Relaxed crystal structures

La3BiO3 (C2/m), relaxed in r2SCAN:
{"group": "C2/m", "cell": {"a": 13.927, "b": 4.165, "c": 12.396, "beta": 118.78}, "sites": [["La", "4i", 0.1284, 0, 0.9023], ["La", "4i", 0.3493, 0, 0.7955], ["La", "4i", 0.8793, 0, 0.5572], ["Bi", "4i", 0.6232, 0, 0.6831], ["O", "4i", 0.9368, 0, 0.7993], ["O", "4i", 0.3105, 0, 0.5897], ["O", "4i", 0.6588, 0, 0.011]]}

Y3BiO3 (C2/m), relaxed in r2SCAN:
{"group": "C2/m", "cell": {"a": 13.107, "b": 3.9, "c": 11.737, "beta": 118.42}, "sites": [["Y", "4i", 0.1289, 0, 0.9038], ["Y", "4i", 0.3455, 0, 0.795], ["Y", "4i", 0.8781, 0, 0.5598], ["Bi", "4i", 0.6182, 0, 0.6803], ["O", "4i", 0.9375, 0, 0.8096], ["O", "4i", 0.3108, 0, 0.5922], ["O", "4i", 0.6628, 0, 0.0143]]}

Y3BiO3 (C2/m), relaxed in PBEsol:
{"group": "C2/m", "cell": {"a": 13.001, "b": 3.879, "c": 11.619, "beta": 118.54}, "sites": [["Y", "4i", 0.1297, 0, 0.9035], ["Y", "4i", 0.3472, 0, 0.7957], ["Y", "4i", 0.8781, 0, 0.561], ["Bi", "4i", 0.6185, 0, 0.6787], ["O", "4i", 0.9374, 0, 0.8069], ["O", "4i", 0.3109, 0, 0.5921], ["O", "4i", 0.6617, 0, 0.0129]]}

La3BiO3 (P42/mnm), relaxed in r2SCAN:
{"group": "P4_2/mnm", "cell": {"a": 12.396, "c": 4.122}, "sites": [["La", "4f", 0.1198, 0.1198, 0], ["La", "8i", 0.3409, 0.8769, 0], ["Bi", "4f", 0.3826, 0.3826, 0], ["O", "4g", 0.3135, 0.6865, 0], ["O", "8i", 0.3357, 0.0702, 0]]}

La3BiO3 (Pnnm), no spin, relaxed in r2SCAN:
{"group": "Pnnm", "cell": {"a": 12.259, "b": 12.38, "c": 4.15}, "sites": [["La", "4g", 0.0797, 0.1263, 0], ["La", "4g", 0.392, 0.8794, 0], ["La", "4g", 0.8481, 0.3413, 0], ["Bi", "4g", 0.3456, 0.3969, 0], ["O", "4g", 0.3427, 0.6894, 0], ["O", "4g", 0.3995, 0.0763, 0], ["O", "4g", 0.04, 0.3122, 0]]}

La3BiO3 (Pnnm), relaxed in r2SCAN:
{"group": "Pnnm", "cell": {"a": 12.255, "b": 12.377, "c": 4.149}, "sites": [["La", "4g", 0.0797, 0.1263, 0], ["La", "4g", 0.3919, 0.8794, 0], ["La", "4g", 0.8482, 0.3413, 0], ["Bi", "4g", 0.3457, 0.3969, 0], ["O", "4g", 0.3426, 0.6894, 0], ["O", "4g", 0.3996, 0.0763, 0], ["O", "4g", 0.0401, 0.3122, 0]]}

La2BiO2 (Cmce), relaxed in r2SCAN:
{"group": "Cmce", "cell": {"a": 14.28, "b": 5.804, "c": 11.52}, "sites": [["La", "16g", 0.1654, 0.7413, 0.125], ["Bi", "8f", 0, 0.1931, 0.1129], ["O", "8d", 0.2496, 0, 0], ["O", "8e", 0.25, -0.0139, 0.25]]}

Ac2BiO2 (Cmce), relaxed in r2SCAN:
{"group": "Cmce", "cell": {"a": 14.793, "b": 5.979, "c": 11.888}, "sites": [["Ac", "16g", 0.1635, 0.7416, 0.1251], ["Bi", "8f", 0, 0.1965, 0.1127], ["O", "8d", 0.2489, 0, 0], ["O", "8e", 0.25, -0.0133, 0.25]]}

Y2BiO2 (Cmce), relaxed in r2SCAN:
{"group": "Cmce", "cell": {"a": 13.519, "b": 5.481, "c": 10.962}, "sites": [["Y", "16g", 0.1689, 0.7474, 0.1249], ["Bi", "8f", 0, 0.211, 0.1201], ["O", "8d", 0.2506, 0, 0], ["O", "8e", 0.25, -0.0059, 0.25]]}

La2BiO2 (P21/c), relaxed in r2SCAN:
{"group": "P2_1/c", "cell": {"a": 7.709, "b": 5.8, "c": 11.525, "beta": 112}, "sites": [["La", "4e", 0.3309, 0.7421, 0.2076], ["La", "4e", 0.669, 0.7488, 0.0424], ["Bi", "4e", 0.0005, 0.1965, 0.1138], ["O", "4e", 0.5009, 0.9935, 0.125], ["O", "4e", 0.5017, 0.4936, 0.1257]]}

La2BiO2 (Cmme), relaxed in r2SCAN:
{"group": "Cmme", "cell": {"a": 14.222, "b": 5.762, "c": 11.54}, "sites": [["La", "8n", 0.1652, 0.25, 0.8746], ["La", "8n", 0.1643, 0.25, 0.3754], ["Bi", "4g", 0, 0.25, 0.1189], ["Bi", "4g", 0, 0.25, 0.6308], ["O", "4a", 0.25, 0, 0], ["O", "4b", 0.25, 0, 0.5], ["O", "8l", 0.25, 0, 0.2505]]}
